Crystal record: BeMg4Se5 (I-4)

This crystal was derived from BeCd4Se5 (I-4; itself a constructed crystal) by replacing Cd by Mg.

How was it computed?
The geometry is from r2SCAN (our DFT code, 500 eV cutoff) under symmetry constraints. Single-point runs followed with the hybrid HSE06 (VASP). Values from PBEsol (our DFT code) follow a separate relaxation.

Computing times, on virtual CPUs of a shared AMD EPYC server
Method | k-points | One run
r2SCAN (our DFT code) | 5×5×5 | 62 s on 1 CPU
PBEsol (our DFT code) | 5×5×5 | 47 s on 1 CPU
SCAN (VASP) | 5×5×5 | not given
MGGAC (VASP) | 5×5×5 | not given
HSE06 (VASP) | 3×3×3 | not given
DD-r2SCANH (our DFT code) | 3×3×3 | 52 s on 2 CPUs
One run is the wall time to compute the 10-atom cell from scratch, at fixed geometry with those k-points, plus any analysis of its bands, orbitals and charges, which differs between methods. One run of DD-r2SCANH (our DFT code) leaves out the run for its permittivity.

Where are the atoms?
The crystal is tetragonal (I-4). Its primitive cell in POSCAR format:
BeMg4Se5
1.0
-4.5664 4.5664 2.9038
4.5664 -4.5664 2.9038
4.5664 4.5664 -2.9038
Be Se Mg
1 5 4
Direct
0 0 0
0.75 0.25 0.5
0.3116 0.039 0.9041
0.5925 0.6884 0.7274
0.1349 0.4075 0.0959
0.961 0.8651 0.2726
0.6041 0.7946 0.3962
0.7921 0.3959 0.1905
0.3984 0.2079 0.6038
0.2054 0.6016 0.8095

What does the calculation predict?
Property | Method and value
Band gap (eV) | r2SCAN gives 3.46, HSE06 gives 3.75, PBEsol gives 2.65
Formation energy (eV/atom) | r2SCAN gives −1.335, PBEsol gives −1.109
Volume per atom (Å³) | r2SCAN gives 24.22, PBEsol gives 24.01
Mean static permittivity | r2SCAN gives 7.1, PBEsol gives 7.7
Bulk modulus (GPa) | PBEsol gives 53
Harmonic-mean electron mass (m_e) | r2SCAN gives 0.212, PBEsol gives 0.185

In r2SCAN the gap is direct; the valence edge is mainly Se p; the conduction edge is mainly Mg s and Se s. MGGAC in the program VASP disagrees on the harmonic-mean electron mass, giving 0.416 m_e.

What is known of its stability?
At 0 K, r2SCAN finds no imaginary vibration at the zone centre.